Relaxed surfaces of VFO3As14Cs8 (P1)

Miller indices refer to the conventional cell with roughly a = 10.9 Å, b = 7.5 Å, c = 12.7 Å, alpha = 72.9°, beta = 66.6°, gamma = 90.0°. A slab's termination, or an adsorbate's site, needn't be the most stable one. Unless it was free, the lattice is the bulk crystal's, which may come from another functional.

A (10-1) slab (28 As, 16 Cs, 2 F, 6 O and 2 V atoms), relaxed in r2SCAN+rVV10 with the first 20 atoms held:
54
Lattice="7.459 0 0 3.6596 19.3177 0 0 0 27.7814" pbc="T T F"
Cs 7.755 8.468 11.543
As 6.572 18.67 11.462
As 0.788 2.594 11.906
As 5.915 16.375 11.86
As 5.614 5.482 12.031
O 5.366 11.06 12.108
As 8.077 15.453 12.438
Cs 3.734 13.684 12.656
Cs 10.5 18.527 12.831
As 7.603 4.723 13.048
Cs 4.221 2.553 13.367
Cs 4.127 9.362 14.414
As 7.563 7.234 14.91
Cs 6.77 12.757 15.098
Cs 7.484 17.691 15.386
As 4.374 15.869 15.537
O 5.405 0.997 15.837
As 5.563 6.503 15.922
As 8.217 9.371 16.029
As 9.662 14.946 16.085
Cs 4.142 18.414 8.545
As 7.493 16.073 8.632
Cs 3.099 2.405 9.048
Cs 3.995 7.364 9.195
As 8.245 5.451 9.311
O 5.33 9.963 9.628
As 5.506 15.404 9.697
As 6.056 4.551 9.824
As 8.16 18.21 9.76
Cs 7.56 12.396 10.057
As 6.662 2.236 10.208
F 3.222 11.837 10.379
As 9.228 15.996 10.441
V 4.369 10.494 10.877
As 1.901 4.859 11.303
O 3.395 9.247 11.42
F 3.505 3.107 16.329
Cs 7.724 3.496 16.436
As 2.889 12.676 16.58
As 1.861 7.106 16.659
V 4.335 1.601 16.992
O 3.101 0.525 17.304
As 5.513 15.368 17.547
As 6.63 9.761 17.714
Cs 3.836 18.979 17.876
As 6.01 7.455 18.12
As 9.232 15.948 18.236
O 5.201 2.076 18.332
As 4.459 13.173 18.275
As 8.193 6.542 18.652
Cs 3.07 9.62 18.85
Cs 3.968 4.687 18.888
As 3.755 15.33 19.337
Cs 7.908 12.934 19.439

A (10-1) slab (28 As, 16 Cs, 2 F, 6 O and 2 V atoms), relaxed in r2SCAN+rVV10 with the first 18 atoms held:
54
Lattice="7.459 0 0 3.6596 19.3177 0 0 0 28.3328" pbc="T T F"
As 8.077 15.453 11.942
Cs 3.734 13.684 12.161
Cs 10.5 18.527 12.336
As 7.603 4.723 12.552
Cs 4.221 2.553 12.871
Cs 4.127 9.362 13.919
As 7.563 7.234 14.414
Cs 6.77 12.757 14.602
Cs 7.484 17.691 14.89
As 4.374 15.869 15.041
O 5.405 0.997 15.341
As 5.563 6.503 15.427
As 8.217 9.371 15.533
As 9.662 14.946 15.59
F 3.415 2.966 15.908
Cs 7.71 3.548 15.931
As 2.849 12.639 15.957
As 1.832 7.146 16.205
As 7.144 16.475 8.3
Cs 2.329 1.677 8.363
As 8.333 5.202 8.823
Cs 4.117 7.381 8.823
As 6.067 4.464 9.333
Cs 7.057 12.93 9.253
As 5.173 16.058 9.525
As 8.326 18.326 9.463
O 5.834 9.816 9.571
F 4.037 11.998 9.752
As 6.453 2.163 9.914
As 9.074 15.963 9.854
V 4.733 10.54 10.586
As 1.945 4.578 10.815
Cs 8.06 8.376 10.958
O 3.509 9.47 10.983
As 6.919 18.829 11.312
As 5.687 5.547 11.478
As 0.625 2.494 11.593
As 5.985 16.645 11.694
O 5.479 11.124 11.983
V 4.359 1.537 16.539
Cs 3.782 19.009 16.848
O 3.225 0.36 16.979
As 5.532 15.264 17.005
As 6.629 9.775 17.235
As 5.99 7.476 17.628
As 4.439 13.059 17.674
O 5.263 2.01 17.847
As 9.331 15.906 17.805
Cs 3.937 4.766 18.25
As 8.162 6.562 18.203
Cs 3.077 9.574 18.36
Cs 7.919 12.792 18.796
As 3.842 15.2 18.868
Cs 6.91 17.915 19.213

A (111) slab (28 As, 16 Cs, 2 F, 6 O and 2 V atoms), relaxed in r2SCAN+rVV10 with the first 18 atoms held:
54
Lattice="12.6993 0 0 6.297 11.486 0 0 0 28.3145" pbc="T T F"
O 9.132 6.311 12.008
As 13.029 1.954 12.055
V 8.139 7.637 12.172
Cs 11.796 7.698 12.675
As 13.321 4.278 12.892
O 8.96 8.924 12.872
O 6.767 7.253 13.063
As 2.453 2.527 13.244
As 14.909 9.685 13.316
As 8.758 0.56 13.425
Cs 7.392 4.237 13.56
Cs 5.906 10.368 13.745
Cs 5.19 0.024 13.976
Cs 3.501 6.033 14.339
As 11.319 5.682 15.89
As 13.079 7.324 15.989
Cs 8.484 8.06 16.088
As 4.722 2.903 16.396
Cs 5.509 2.098 8.487
As 13.509 2.125 9.72
As 2.519 3.805 9.831
Cs 10.721 4.471 10.178
As 16.717 10.658 10.176
As 12.901 10.772 10.443
Cs 4.768 7.054 10.541
F 7.605 8.181 10.514
Cs 9.13 10.86 10.609
As 14.82 9.382 10.898
As 14.129 5.552 11.091
As 9.908 1.179 11.27
As 7.427 1.292 11.388
As 4.043 3.052 11.578
F 12.191 0.088 16.445
Cs 13.385 2.954 16.377
As 8.497 2.757 16.694
Cs 15.254 10.455 16.964
As 11.94 9.074 17.178
As 6.503 1.559 17.312
As 5.4 4.982 17.317
As 7.881 4.856 17.584
As 14.635 6.553 17.666
As 10.924 5.518 18.224
O 7.165 9.84 18.212
V 6.232 11.228 18.192
O 0.793 1.056 18.783
O 17.503 10.963 19.016
Cs 9.839 11.163 19.022
As 11.269 7.853 19.095
As 13.067 6.171 19.399
Cs 5.121 7.981 19.484
Cs 2.845 3.492 19.614
As 6.457 4.397 19.581
As 6.321 2.047 19.689
Cs 10.102 2.284 19.884

A (100) slab (28 As, 16 Cs, 2 F, 6 O and 2 V atoms), relaxed in r2SCAN+rVV10 with the first 31 atoms held:
54
Lattice="7.459 0 0 3.6772 12.1553 0 0 0 35.9567" pbc="T T F"
Cs 4.239 2.228 13.145
As 6.608 10.658 13.147
As 5.581 6.929 13.317
As 9.308 7.88 13.656
Cs 10.535 11.237 14.397
As 5.95 8.891 14.665
Cs 7.728 4.649 15.264
F 3.432 4.138 15.541
As 8.112 8.395 15.633
O 5.422 2.156 16.063
Cs 3.77 6.987 16.727
V 4.457 3.306 16.816
Cs 7.519 11.827 17.019
O 5.401 4.453 17.599
O 3.388 2.592 17.875
As 4.41 10.339 18.082
Cs 7.79 1.937 18.441
As 9.697 9.828 19.025
Cs 6.805 7.441 19.298
As 5.593 10.816 20.074
Cs 4.163 4.175 20.45
As 9.327 11.778 20.39
As 2.884 8.034 20.522
As 3.856 11.646 21.651
As 8.252 5.01 21.832
As 4.5 9.233 21.761
As 7.599 2.601 21.965
As 6.625 6.22 23.039
Cs 7.934 9.946 23.037
As 5.598 2.492 23.209
As 1.867 3.443 23.548
As 1.469 2.794 8.464
Cs 7.459 5.943 8.555
As 6.773 1.739 8.69
Cs 3.493 0.159 9.682
As 5.417 3.383 9.851
As 7.208 0.207 10.519
As 1.786 3.521 10.698
Cs 4.237 8.88 10.774
As 6.943 3.865 11.601
As 8.226 9.428 11.937
As 0.651 1.71 12.096
As 7.578 7.017 12.061
Cs 2.938 6.911 24.204
As 5.987 4.452 24.582
Cs 4.05 12.136 25.243
As 8.165 3.897 25.542
F 6.974 11.336 25.551
O 9.005 9.329 25.71
Cs 4.045 2.027 26.485
V 8.252 10.532 26.638
Cs 7.248 7.164 26.983
O 9.27 11.787 27.057
O 7.467 9.838 27.908

A (001) slab (14 As, 8 Cs, 1 F, 3 O and 1 V atoms), relaxed in r2SCAN+rVV10 with the first 11 atoms held:
27
Lattice="7.459 0 0 0.0176 10.8417 0 0 0 28.9273" pbc="T T F"
As 5.65 0.266 12.562
As 0.209 9.928 12.971
O 5.471 5.187 13.068
Cs 0.338 2.976 13.846
F 3.502 3.438 14.199
V 4.526 4.941 14.436
O 3.458 6.2 14.654
Cs 0.401 6.985 15.019
O 5.492 4.726 15.793
As 0.231 0.073 15.938
As 5.719 9.71 16.334
Cs 2.855 10.146 8.225
As 6.589 9.326 9.261
As 6.023 0.64 10.175
As 0.753 1.705 10.218
As 0.751 8.693 10.854
Cs 4.01 3.32 11.157
As 1.904 0.095 11.504
Cs 4.309 7.919 12.231
Cs 4.404 2.035 16.887
As 1.968 9.888 17.386
Cs 4.039 6.656 17.588
As 0.778 1.263 18.088
As 0.826 8.241 18.634
As 6.094 9.29 18.712
As 6.631 0.583 19.681
Cs 2.886 10.56 20.703

A (1-10) slab (28 As, 16 Cs, 2 F, 6 O and 2 V atoms), relaxed in r2SCAN+rVV10 with the first 18 atoms held:
54
Lattice="12.73 0 0 6.2715 11.4774 0 0 0 28.2678" pbc="T T F"
As 6.047 9.535 12.001
V 10.899 3.911 12.207
F 9.801 5.38 12.223
Cs 7.18 3.766 12.629
As 5.757 7.208 12.835
O 10.085 2.605 12.881
O 12.285 4.265 13.089
As 16.672 8.97 13.223
As 4.17 1.783 13.327
As 10.338 10.898 13.412
Cs 11.864 7.342 13.614
Cs 13.197 1.102 13.776
Cs 7.649 0.011 13.939
Cs 15.647 5.469 14.328
As 7.774 5.836 15.834
Cs 10.589 3.462 16.03
As 6.01 4.2 15.957
As 14.406 8.631 16.383
Cs 13.665 9.49 8.467
As 5.512 9.382 9.679
As 16.54 7.694 9.812
Cs 8.282 7.045 10.082
As 2.355 0.805 10.19
As 6.175 0.76 10.425
Cs 10.064 0.81 10.523
O 11.298 3.559 10.638
Cs 14.189 4.379 10.562
As 4.229 2.111 10.909
As 4.905 5.94 11.048
As 9.186 10.276 11.262
As 11.668 10.209 11.355
As 15.056 8.462 11.584
Cs 5.907 8.768 16.251
O 0.546 0.246 16.599
As 10.621 8.706 16.716
Cs 3.755 0.998 16.917
As 7.131 2.432 17.136
As 13.766 6.535 17.3
As 12.597 9.936 17.315
As 11.285 6.612 17.589
As 4.496 4.997 17.651
V 0.2 0.364 18.226
As 8.211 5.985 18.161
F 11.89 1.867 18.461
O 18.348 10.493 18.743
Cs 9.204 0.321 18.962
As 7.855 3.651 19.036
O 1.617 0.596 19.083
As 6.08 5.351 19.372
Cs 16.378 8.073 19.513
Cs 14.277 3.618 19.551
As 12.722 7.086 19.572
As 12.808 9.437 19.692
Cs 8.998 9.226 19.875

A (102) slab (28 As, 16 Cs, 2 F, 6 O and 2 V atoms), relaxed in r2SCAN+rVV10 with the first 22 atoms held:
54
Lattice="7.459 0 0 3.7124 20.0538 0 0 0 27.1022" pbc="T T F"
As 4.435 17.711 11.349
O 7.153 9.94 11.445
As 4.57 3.839 11.524
As 5.631 15.676 11.533
O 1.727 8.081 11.579
As 3.904 13.977 12.104
Cs 4.095 10.392 12.183
As 9.363 15.186 12.416
As 2.954 2.421 12.505
Cs 6.874 1.117 12.89
Cs 7.551 18.559 12.916
Cs 7.606 8.618 14.186
Cs 3.163 5.935 14.339
As 6.695 4.608 14.706
As 9.414 11.935 14.786
Cs 4.05 16.733 14.984
As 3.943 13.158 15.122
F 7.214 16.924 15.534
O 9.183 19.006 15.559
As 0.863 3.218 15.702
As 5.68 11.467 15.683
As 4.497 9.423 15.827
Cs 3.732 19.648 8.248
Cs 6.892 16.971 8.482
As 2.934 15.657 8.703
As 1.901 2.917 8.804
As 3.892 4.109 9.079
Cs 4.045 7.741 9.31
F 7.137 7.778 9.633
O 9.172 9.883 9.578
As 5.616 2.424 9.665
As 4.558 14.251 9.685
As 4.425 0.401 9.817
Cs 8.094 12.656 10.222
As 2.267 1.25 10.491
V 8.187 8.972 10.559
As 9.74 16.841 10.703
Cs 8.014 5.159 11.181
Cs 4.244 1.795 16.105
As 2.335 10.264 16.482
V 8.147 18.132 16.561
As 5.997 5.812 16.693
Cs 8.224 14.368 17.146
O 7.005 19.142 17.246
As 8.15 6.683 17.35
As 1.89 4.668 17.543
As 4.595 12.857 17.544
O 9.081 17.294 17.652
Cs 4.065 19.391 17.919
As 7.636 2.983 18.149
As 5.632 4.157 18.389
As 2.978 11.423 18.503
Cs 6.937 10.08 18.701
Cs 3.758 7.46 18.942
